Relaxed structures: P42/mnm MgF2(110) on I4/mmm Ba2ZnN2(110)

2 cells of MgF2(110) on 1 of Ba2ZnN2(110), with [001] along [1-10]; the film is strained by −0.4% and −3.1% in the plane and +1.1% along its normal. The learned potential PET-MAD placed the film on the substrate, for up to three pairs of terminations. DFT then relaxed up to 6 Å on each side of the interface, with the rest of the substrate held and the rest of the film rigid, and the same atoms of each slab alone.

The interface (16 Ba, 48 F, 24 Mg, 16 N and 8 Zn atoms), relaxed in r2SCAN+rVV10:
112
Lattice="5.863 0 0 -2.9315 6.4571 0 0 0 56" pbc="T T F"
Ba 0 2.092 7.015
Ba 2.933 4.366 7.015
Zn -0.01 6.453 7.042
N 2.927 1.811 7.155
N -0.024 4.637 7.158
Zn 5.858 0 9.838
N -0.006 1.819 9.832
N 2.921 4.638 9.832
Ba 2.93 2.002 9.927
Ba -0.003 4.459 9.929
Zn 2.931 0 12.845
N 2.932 1.824 12.845
Ba 0 2.006 12.845
Ba 2.931 4.451 12.845
N 0 4.633 12.845
Zn 0 0 15.777
N 0 1.824 15.777
Ba 2.931 2.006 15.777
Ba 0 4.451 15.777
N 2.932 4.633 15.777
Zn 2.931 0 18.709
N 2.932 1.824 18.709
Ba 0 2.006 18.709
Ba 2.931 4.451 18.709
N 0 4.633 18.709
Zn 0 0 21.64
N 0 1.824 21.64
Ba 2.931 2.006 21.64
Ba 0 4.451 21.64
N 2.932 4.633 21.64
N 2.962 1.817 24.647
Ba 0.029 1.987 24.57
Ba 2.959 4.46 24.571
N 0.024 4.628 24.651
Zn 0.027 6.451 24.651
N 0.061 1.789 27.329
N 2.967 4.645 27.325
Ba 2.98 2.105 27.522
Ba 0.05 4.332 27.527
Zn -2.885 6.445 27.508
F -1.299 3.239 29.888
F 1.633 3.197 29.89
F 3.106 1.238 31.01
F 0.174 5.213 30.987
Mg 0.169 3.198 31.091
Mg 3.101 3.251 31.092
F 0.176 1.246 31.187
F 3.109 5.204 31.173
Mg -1.301 6.454 31.223
Mg 1.652 6.452 31.204
F -1.291 3.228 32.474
F 1.639 3.233 32.474
F -1.26 6.445 33.166
F 1.631 6.444 33.157
Mg -1.281 3.221 34.448
Mg 1.65 3.221 34.448
F 0.185 1.93 34.461
F 3.116 1.934 34.466
F 0.184 4.507 34.475
F 3.116 4.51 34.469
Mg -2.745 6.449 34.474
Mg 0.189 6.449 34.495
F -1.277 6.451 35.781
F 1.654 6.451 35.781
F -1.277 3.217 36.45
F 1.654 3.217 36.45
F 0.189 1.278 37.759
F 3.12 1.278 37.759
Mg 0.189 3.22 37.756
Mg 3.12 3.22 37.756
F 0.189 5.162 37.752
F 3.12 5.162 37.752
Mg -1.277 6.449 37.756
Mg 1.655 6.449 37.756
F -1.277 3.222 39.061
F 1.654 3.222 39.061
F -1.277 6.446 39.731
F 1.654 6.446 39.731
F 0.189 1.933 41.033
F 3.12 1.933 41.033
Mg -1.277 3.22 41.036
Mg 1.655 3.22 41.036
F 0.189 4.507 41.039
F 3.12 4.507 41.039
Mg -2.743 6.448 41.036
Mg 0.189 6.448 41.036
F -1.277 6.451 42.341
F 1.654 6.451 42.341
F -1.277 3.217 43.011
F 1.654 3.217 43.011
F 0.187 1.281 44.334
F 3.118 1.281 44.334
Mg 0.188 3.22 44.284
Mg 3.12 3.22 44.284
F 0.187 5.159 44.323
F 3.118 5.159 44.323
Mg -1.279 6.448 44.37
Mg 1.653 6.448 44.37
F -1.277 3.225 45.601
F 1.654 3.225 45.601
F -1.276 6.443 46.356
F 1.655 6.443 46.356
Mg -1.277 3.22 47.506
Mg 1.654 3.22 47.506
F 0.188 1.986 47.723
F 3.119 1.986 47.723
F 0.188 4.451 47.74
F 3.12 4.451 47.74
Mg -2.742 6.447 47.779
Mg 0.189 6.447 47.779
F -1.276 6.454 48.961
F 1.655 6.454 48.961

The strained slab of P42/mnm MgF2(110) alone (48 F and 24 Mg atoms), relaxed in r2SCAN+rVV10:
72
Lattice="5.863 0 0 -2.9315 6.4571 0 0 0 33.6" pbc="T T F"
F -1.246 3.219 7.235
F 1.686 3.219 7.235
Mg 0.22 3.219 8.402
Mg 3.151 3.219 8.402
F 0.22 1.222 8.47
F 3.152 1.223 8.47
F 0.22 5.215 8.469
F 3.151 5.216 8.469
Mg -1.246 6.447 8.677
Mg 1.686 6.448 8.677
F -1.246 3.22 9.839
F 1.686 3.221 9.839
F -1.246 6.445 10.592
F 1.686 6.445 10.592
Mg -1.246 3.218 11.82
Mg 1.686 3.218 11.82
F 0.22 1.929 11.863
F 3.152 1.929 11.863
F 0.22 4.507 11.866
F 3.151 4.507 11.866
Mg -2.712 6.446 11.907
Mg 0.22 6.446 11.907
F -1.246 6.448 13.184
F 1.686 6.448 13.184
F -1.246 3.214 13.854
F 1.686 3.214 13.854
F 0.22 1.275 15.162
F 3.152 1.275 15.162
Mg 0.22 3.217 15.159
Mg 3.152 3.217 15.159
F 0.22 5.159 15.155
F 3.152 5.159 15.155
Mg -1.245 6.446 15.159
Mg 1.686 6.446 15.159
F -1.246 3.22 16.464
F 1.686 3.22 16.464
F -1.246 6.443 17.134
F 1.686 6.443 17.134
F 0.22 1.931 18.436
F 3.152 1.931 18.436
Mg -1.245 3.217 18.439
Mg 1.686 3.217 18.439
F 0.22 4.504 18.442
F 3.152 4.504 18.442
Mg -2.711 6.446 18.439
Mg 0.22 6.446 18.439
F -1.246 6.448 19.744
F 1.686 6.448 19.744
F -1.246 3.214 20.414
F 1.686 3.214 20.414
F 0.219 1.278 21.737
F 3.15 1.278 21.737
Mg 0.22 3.218 21.687
Mg 3.151 3.218 21.687
F 0.218 5.157 21.726
F 3.15 5.157 21.726
Mg -1.247 6.445 21.773
Mg 1.684 6.445 21.773
F -1.246 3.222 23.004
F 1.686 3.222 23.004
F -1.245 6.44 23.759
F 1.687 6.44 23.759
Mg -1.246 3.217 24.91
Mg 1.686 3.217 24.91
F 0.219 1.983 25.126
F 3.151 1.983 25.126
F 0.22 4.448 25.144
F 3.151 4.448 25.144
Mg -2.711 6.444 25.182
Mg 0.221 6.444 25.182
F -1.245 6.451 26.365
F 1.687 6.451 26.365
